Relaxed structures from a DFT study of hexafluorobutadiene adsorbed on a free monolayer of MoS2, with one top S in 16 missing

They can include metastable forms and reference structures, such as a clean host or a free molecule. Learned potentials proposed many of the starting structures, and made any amorphous part.

A slab (C4F6Mo16S31), relaxed in r2SCAN+rVV10 with the first atom held:
57
Lattice="12.6927 0 0 -6.3464 10.9922 0 0 0 24" pbc="T T F"
S 1.587 0.916 5.052
S 6.33 9.174 5.001
S 4.75 0.934 5.108
S 7.912 0.934 5.11
S 11.072 0.915 5.055
S -0.016 3.68 5.082
S 3.168 3.677 5.097
S 6.331 3.675 5.111
S 9.493 3.675 5.099
S -1.604 6.429 5.085
S 1.572 6.43 5.085
S 4.766 6.422 5.06
S 7.894 6.422 5.06
S -3.193 9.197 5.057
S -0.015 9.187 5.1
S 3.162 9.197 5.058
Mo -0.016 1.817 6.609
Mo 3.153 1.838 6.648
Mo -1.607 4.593 6.641
Mo 1.576 4.593 6.641
Mo -0.016 7.349 6.643
Mo -3.217 7.359 6.615
Mo 3.185 7.36 6.615
Mo 6.331 7.4 6.574
Mo -4.825 10.064 6.567
Mo 4.793 10.062 6.57
Mo 6.33 1.848 6.67
Mo 9.508 1.838 6.651
Mo 4.75 4.606 6.653
Mo 7.91 4.606 6.654
Mo -1.615 10.094 6.652
Mo 1.583 10.093 6.654
S 1.526 0.858 8.155
S 4.73 0.926 8.217
S 7.929 0.926 8.218
S 11.137 0.858 8.162
S -0.015 3.656 8.179
S 3.153 3.68 8.205
S 6.33 3.693 8.218
S 9.508 3.682 8.207
S -1.623 6.439 8.182
S 1.591 6.439 8.181
S 4.784 6.506 8.17
S 7.877 6.506 8.17
S -3.278 9.174 8.168
S -0.016 9.172 8.206
S 3.247 9.173 8.169
F 6.358 9.461 10.109
C -5.367 9.611 10.984
F 1.376 2.112 11.167
F -1.311 2.349 11.162
F -4.766 8.479 11.249
C 0.6 1.029 11.377
C 11.97 1.204 11.4
F 11.109 0.247 11.645
C -5.057 10.773 11.561
F -4.007 10.795 12.405

A slab (C4F6Mo16S31), relaxed in r2SCAN+rVV10 with the first atom held:
57
Lattice="12.6927 0 0 -6.3464 10.9922 0 0 0 24" pbc="T T F"
S 1.587 0.916 5.052
S 7.893 6.422 5.048
S -3.196 9.198 5.047
S 6.328 9.176 4.998
S 4.747 0.936 5.101
S 7.912 0.934 5.101
S 11.074 0.915 5.051
S -0.015 3.677 5.078
S 3.167 3.674 5.093
S 6.329 3.675 5.101
S 9.493 3.674 5.089
S -1.603 6.428 5.074
S 1.573 6.428 5.078
S 4.765 6.422 5.052
S -0.016 9.186 5.089
S 3.163 9.198 5.051
Mo -0.016 1.816 6.608
Mo 3.152 1.836 6.646
Mo 9.508 1.837 6.644
Mo -1.608 4.593 6.633
Mo 1.575 4.593 6.635
Mo 4.751 4.605 6.646
Mo 7.909 4.605 6.642
Mo -0.017 7.349 6.633
Mo -3.216 7.358 6.603
Mo 3.184 7.36 6.608
Mo 6.331 7.4 6.566
Mo -4.825 10.063 6.564
Mo -1.614 10.093 6.641
Mo 1.581 10.093 6.644
Mo 4.79 10.064 6.567
Mo 6.329 1.848 6.661
S 1.524 0.855 8.164
S 4.733 0.923 8.21
S 7.927 0.925 8.209
S 11.133 0.861 8.161
S -0.017 3.657 8.174
S 3.153 3.682 8.199
S 6.331 3.693 8.21
S 9.506 3.683 8.197
S -1.623 6.439 8.172
S 1.589 6.44 8.174
S 4.785 6.505 8.162
S 7.877 6.503 8.159
S -3.274 9.171 8.151
S -0.019 9.171 8.197
S 3.24 9.174 8.161
F 5.993 9.563 10.238
F -3.324 7.507 10.978
C 5.98 8.466 10.96
F 4.765 8.033 11.179
C -4.276 8.396 11.328
F -2.689 10.103 11.308
C 7.079 7.886 11.447
C -3.903 9.663 11.519
F -4.713 10.616 11.91
F 6.936 6.731 12.124

A slab (C4F6Mo16S31), relaxed in r2SCAN+rVV10 with the first atom held:
57
Lattice="12.6927 0 0 -6.3464 10.9922 0 0 0 24" pbc="T T F"
S 1.587 0.916 5.052
S 4.77 6.425 5.048
S 3.164 9.201 5.046
S 6.332 9.178 5.002
S 4.747 0.935 5.1
S 7.913 0.937 5.098
S 11.076 0.915 5.051
S -0.015 3.678 5.076
S 3.168 3.676 5.089
S 6.33 3.676 5.098
S 9.496 3.674 5.089
S -1.605 6.43 5.075
S 1.571 6.429 5.073
S 7.895 6.424 5.05
S -3.198 9.2 5.052
S -0.02 9.189 5.087
Mo -0.015 1.817 6.608
Mo 3.153 1.84 6.644
Mo 9.509 1.837 6.643
Mo -1.606 4.594 6.632
Mo 1.576 4.594 6.631
Mo 4.751 4.608 6.642
Mo 7.911 4.606 6.641
Mo -3.216 7.361 6.607
Mo -0.016 7.352 6.63
Mo 3.185 7.361 6.6
Mo 6.332 7.4 6.568
Mo -4.823 10.067 6.571
Mo -1.616 10.094 6.644
Mo 1.58 10.095 6.638
Mo 4.792 10.066 6.567
Mo 6.331 1.849 6.659
S 1.528 0.865 8.162
S 4.734 0.927 8.208
S 7.928 0.925 8.207
S 11.135 0.86 8.162
S -0.015 3.659 8.172
S 3.155 3.686 8.197
S 6.331 3.694 8.207
S 9.508 3.682 8.196
S -1.621 6.441 8.172
S 1.592 6.442 8.167
S 4.782 6.507 8.157
S 7.88 6.499 8.159
S -3.275 9.172 8.165
S -0.016 9.174 8.195
S 3.236 9.174 8.15
F 6.836 8.258 10.671
F 6.429 10.393 10.796
C 5.928 9.182 10.869
F 1.766 8.276 11.117
C 4.639 8.946 11.137
C 2.712 7.391 11.314
C 4.024 7.656 11.31
F 3.835 10.012 11.28
F 4.861 6.625 11.512
F 2.233 6.193 11.55

A slab (C4F6Mo16S31), relaxed in r2SCAN+rVV10 with the first atom held:
57
Lattice="12.6927 0 0 -6.3464 10.9922 0 0 0 24" pbc="T T F"
S 1.587 0.916 5.052
S 6.331 9.178 5.008
S 4.753 0.936 5.102
S 7.917 0.938 5.109
S 11.075 0.917 5.059
S -0.016 3.681 5.077
S 3.171 3.679 5.087
S 6.336 3.679 5.106
S 9.495 3.677 5.098
S -1.603 6.433 5.082
S 1.575 6.437 5.078
S 4.77 6.429 5.056
S 7.896 6.426 5.06
S -3.194 9.2 5.056
S -0.012 9.191 5.096
S 3.168 9.204 5.06
Mo -0.013 1.821 6.609
Mo 3.155 1.841 6.641
Mo -1.605 4.597 6.638
Mo 1.577 4.599 6.629
Mo 4.753 4.61 6.645
Mo -3.214 7.363 6.614
Mo -0.013 7.353 6.638
Mo 3.187 7.363 6.612
Mo 6.333 7.402 6.576
Mo -4.82 10.067 6.572
Mo -1.613 10.096 6.648
Mo 4.795 10.068 6.578
Mo 9.512 1.841 6.653
Mo 6.333 1.851 6.665
Mo 7.913 4.609 6.653
Mo 1.585 10.097 6.652
S 1.531 0.864 8.159
S 4.732 0.93 8.209
S 7.928 0.93 8.217
S 11.142 0.865 8.17
S -0.009 3.664 8.172
S 3.153 3.687 8.189
S 6.33 3.695 8.215
S 9.512 3.686 8.206
S -1.619 6.442 8.179
S 1.592 6.44 8.176
S 4.784 6.504 8.168
S 7.881 6.507 8.17
S -3.272 9.177 8.168
S -0.015 9.175 8.203
S 3.245 9.174 8.169
F 0.408 0.725 11.297
F 3.078 0.689 11.305
C 0.579 2.024 11.291
C 3.065 2.031 11.289
F 5.39 2.007 11.318
C 1.764 2.648 11.283
F -0.561 2.673 11.309
C 4.25 2.656 11.292
F 1.749 3.99 11.284
F 4.42 3.955 11.278
